Relaxed structures from a DFT study of the aqueous equilibrium [In(H3SiO4)(H2O)5]²⁺ + H3SiO4⁻ ⇌ [In(H3SiO4)2(H2O)4]⁺ + H2O; ligand, in any protonation state: silicate

They can include metastable forms and fragments. Learned potentials proposed many of the starting structures.

A dissolved species (14 H, 1 In, 12 O and 2 Si atoms, charge +1, singlet), relaxed in B3LYP-D4 in a continuum of water:
29
pbc="F F F"
In -0.078 -0.014 -0.132
O -0.601 1.119 1.539
Si -2.03 1.263 2.222
O -1.946 2.249 3.526
O -2.543 -0.259 2.646
O -3.072 1.865 1.076
O 1.77 -0.809 0.422
Si 3.07 -0.994 -0.474
O 4.285 -1.646 0.41
O 3.489 0.499 -1.067
O 2.66 -1.973 -1.753
O 0.026 -1.274 -2.008
O -1.27 -1.737 0.714
O 1.012 1.673 -1.16
O -1.92 0.789 -1.168
H -2.743 2.421 4.049
H -3.443 -0.406 2.975
H -4.025 1.914 1.251
H 5.145 -1.814 -0.004
H 4.204 0.595 -1.715
H 3.278 -2.117 -2.486
H 0.942 -1.634 -2.121
H -0.182 -0.794 -2.826
H -1.848 -2.179 0.07
H -1.857 -1.415 1.443
H 0.678 1.895 -2.046
H 1.968 1.442 -1.269
H -2.46 0.11 -1.606
H -2.511 1.231 -0.508

A dissolved species (16 H, 1 In, 13 O and 2 Si atoms, charge +1, singlet), relaxed in B3LYP-D4 in a continuum of water:
32
pbc="F F F"
In 0.115 -0.168 -0.092
O -1.868 -0.71 -0.347
Si -2.786 -1.637 0.569
O -2.879 -0.899 2.053
O -4.282 -1.947 -0.021
O -2.041 -3.108 0.716
O 2.058 0.452 0.169
Si 2.948 1.668 -0.347
O 1.948 2.577 -1.328
O 3.486 2.548 0.929
O 4.3 1.25 -1.183
O -0.491 2.164 0.137
O 0.809 -1.833 -1.589
O 0.543 -2.133 1.124
O 0.142 0.709 -2.288
O -0.384 0.308 2.175
H -1.285 -0.044 2.365
H 0.675 -1.947 2.068
H 0.136 2.695 -0.392
H 2.308 3.35 -1.79
H 0.735 1.493 -2.261
H 0.517 -1.618 -2.49
H -2.457 -3.811 1.238
H -4.921 -1.221 -0.084
H 4.194 3.194 0.788
H 4.194 0.756 -2.01
H -3.364 -1.326 2.776
H -0.473 1.275 2.22
H 0.471 -2.725 -1.405
H -0.73 1.05 -2.547
H -0.25 -2.715 1.079
H -1.369 2.354 -0.23

A dissolved species (14 H, 1 In, 12 O and 2 Si atoms, charge +1, singlet), relaxed in B3LYP-D4 in a continuum of water:
29
pbc="F F F"
In 0.636 -0.523 -0.213
O 0.719 -0.34 1.864
Si -0.444 -0.571 2.923
O -0.969 -2.139 2.75
O -1.697 0.446 2.53
O 0.098 -0.289 4.442
O 1.6 1.204 -0.851
Si 1.041 2.34 -1.821
O -0.222 3.214 -1.223
O 2.237 3.41 -2.154
O 0.531 1.553 -3.202
O 0.174 -0.982 -2.367
O -0.382 -2.513 0.105
O -1.386 0.574 -0.188
O 2.535 -1.699 -0.353
H 2.412 -2.664 -0.335
H -1.144 -2.673 -0.477
H -0.708 -1.36 -2.519
H -2.086 0.143 -0.707
H -2.546 0.394 2.995
H -0.04 2.017 -3.833
H -0.506 -0.388 5.194
H -0.942 2.673 -0.855
H -1.77 -2.447 3.201
H 2.031 4.209 -2.661
H -0.718 -2.579 1.034
H 0.207 -0.125 -2.868
H -1.719 0.627 0.742
H 3.059 -1.512 -1.152

A dissolved species (14 H, 1 In, 12 O and 2 Si atoms, charge +1, singlet), relaxed in B3LYP-D4 in a continuum of water:
29
pbc="F F F"
In -0.072 0.047 -0.118
O -0.613 0.952 1.673
Si -2.012 1.088 2.421
O -2.489 2.618 2.788
O -1.972 0.297 3.857
O -3.121 0.397 1.376
O 1.709 -0.909 0.386
Si 3.014 -1.084 -0.511
O 4.159 -1.88 0.344
O 3.485 0.433 -0.987
O 2.7 -1.867 -1.944
O 0.068 -0.947 -2.159
O -1.472 -1.664 0.383
O 1.107 1.797 -0.904
O -1.891 1.036 -1.04
H -2.642 3.241 2.061
H -2.664 0.473 4.512
H -4.062 0.393 1.607
H 5.002 -2.104 -0.08
H 4.154 0.532 -1.681
H 2.72 -2.837 -1.955
H 0.958 -1.347 -2.307
H -0.091 -0.35 -2.91
H -2.325 -1.273 0.672
H -1.676 -2.246 -0.368
H 0.785 2.152 -1.75
H 2.042 1.511 -1.056
H -2.167 0.664 -1.894
H -2.634 0.875 -0.415

A dissolved species with 12 outer waters (38 H, 1 In, 24 O and 2 Si atoms, charge +1, singlet), relaxed in B3LYP-D4 in a continuum of water:
65
pbc="F F F"
In 0.521 0.254 -0.032
O 0.441 0.257 2.083
Si -0.752 -0.362 2.963
O -0.918 -1.946 2.505
O -2.144 0.457 2.635
O -0.499 -0.261 4.582
O 0.574 2.293 -0.469
Si 0.533 3.107 -1.84
O -0.056 4.64 -1.685
O 2.055 3.281 -2.444
O -0.392 2.248 -2.919
O 0.428 -0.229 -2.234
O 0.427 -2.014 0.183
O -1.749 0.316 -0.095
O 2.736 0.122 -0.101
H 3.053 -0.782 0.152
H -0.016 -2.424 -0.602
H -0.088 -1.059 -2.398
H -2.216 -0.509 -0.385
H -2.98 0.149 3.069
H -0.446 2.571 -3.851
H 0.294 -0.743 4.953
H -0.964 4.741 -1.363
H -1.795 -2.393 2.654
H 2.157 3.563 -3.399
H -0.135 -2.191 0.984
H -0.022 0.528 -2.688
H -2.1 0.501 0.808
H 3.058 0.303 -1.022
O -2.698 -0.501 6.244
H -1.866 -0.377 5.727
H -2.774 0.293 6.794
O 3.153 0.736 -2.731
H 2.336 0.224 -2.886
H 2.828 1.66 -2.603
O -4.225 -0.615 4.012
H -3.821 -0.542 4.917
H -5.118 -0.242 4.072
O -3.127 -1.931 -0.803
H -3.299 -2.476 -0.017
H -3.997 -1.766 -1.199
O -0.852 -2.596 -2.129
H -0.837 -3.373 -2.708
H -1.777 -2.49 -1.804
O -0.405 3.194 -5.488
H -0.64 2.561 -6.184
H -0.984 3.96 -5.638
O 2.32 3.794 -5.051
H 1.404 3.599 -5.344
H 2.842 2.986 -5.272
O 1.74 -1.479 5.403
H 1.656 -2.444 5.428
H 2.252 -1.279 4.575
O 3.853 1.495 -5.361
H 3.505 0.844 -5.99
H 3.671 1.112 -4.473
O -3.348 -3.008 2.967
H -3.818 -2.213 3.314
H -3.831 -3.26 2.165
O 3.097 -2.385 0.826
H 2.162 -2.543 0.567
H 3.622 -3.093 0.424
O 2.854 -0.655 3.075
H 3.087 -1.35 2.43
H 2.032 -0.256 2.695

A dissolved species with 12 outer waters (40 H, 1 In, 25 O and 2 Si atoms, charge +1, singlet), relaxed in B3LYP-D4 in a continuum of water:
68
pbc="F F F"
In 0.262 -0.244 -0.368
O -1.641 -1.019 -0.708
Si -2.555 -1.99 0.198
O -2.251 -1.758 1.805
O -4.153 -1.773 -0.108
O -2.193 -3.539 -0.209
O 2.086 0.718 -0.149
Si 2.577 2.238 -0.35
O 1.294 3.121 -0.888
O 3.045 2.933 1.067
O 3.841 2.266 -1.397
O -0.831 1.767 0.297
O 1.107 -1.374 -2.282
O 0.878 -2.329 0.342
O 0.039 1.078 -2.389
O 0.198 -0.3 1.943
H -0.678 -0.656 2.196
H 1.655 -2.495 0.94
H -0.265 2.496 -0.032
H 1.393 4.098 -1.045
H 0.264 2.001 -2.164
H 0.728 -0.922 -3.053
H -2.627 -4.285 0.28
H -4.555 -0.905 0.141
H 3.844 2.528 1.5
H 3.886 1.456 -1.964
H -2.887 -1.185 2.311
H 0.325 0.593 2.35
H 0.764 -2.3 -2.304
H -0.906 1.056 -2.662
H 0.825 -3.051 -0.317
H -1.723 1.921 -0.1
O 3.778 -0.156 -2.716
H 3.86 -0.18 -3.682
H 2.927 -0.598 -2.526
O 0.022 -3.84 -1.789
H 0.201 -4.751 -2.065
H -0.837 -3.851 -1.299
O 5.149 1.58 2.104
H 4.917 0.709 1.697
H 5.079 1.44 3.06
O 1.03 2.111 2.963
H 0.365 2.816 2.978
H 1.723 2.438 2.349
O -5.068 0.679 0.685
H -4.517 1.317 0.163
H -5.991 0.951 0.567
O -3.401 -5.523 1.161
H -4.059 -6.003 0.633
H -2.783 -6.208 1.464
O -3.99 -0.129 3.069
H -4.429 0.281 2.286
H -3.53 0.599 3.514
O -2.6 0.447 -2.674
H -2.331 -0.231 -1.989
H -3.081 -0.02 -3.371
O 1.6 5.746 -1.333
H 1.818 6.233 -0.522
H 0.797 6.176 -1.668
O 2.998 -2.762 1.922
H 3.537 -2.006 1.577
H 2.808 -2.541 2.847
O 4.209 -0.639 0.753
H 3.392 -0.208 0.376
H 4.745 -0.892 -0.015
O -3.335 2.167 -0.762
H -3.207 1.634 -1.589
H -3.542 3.069 -1.049
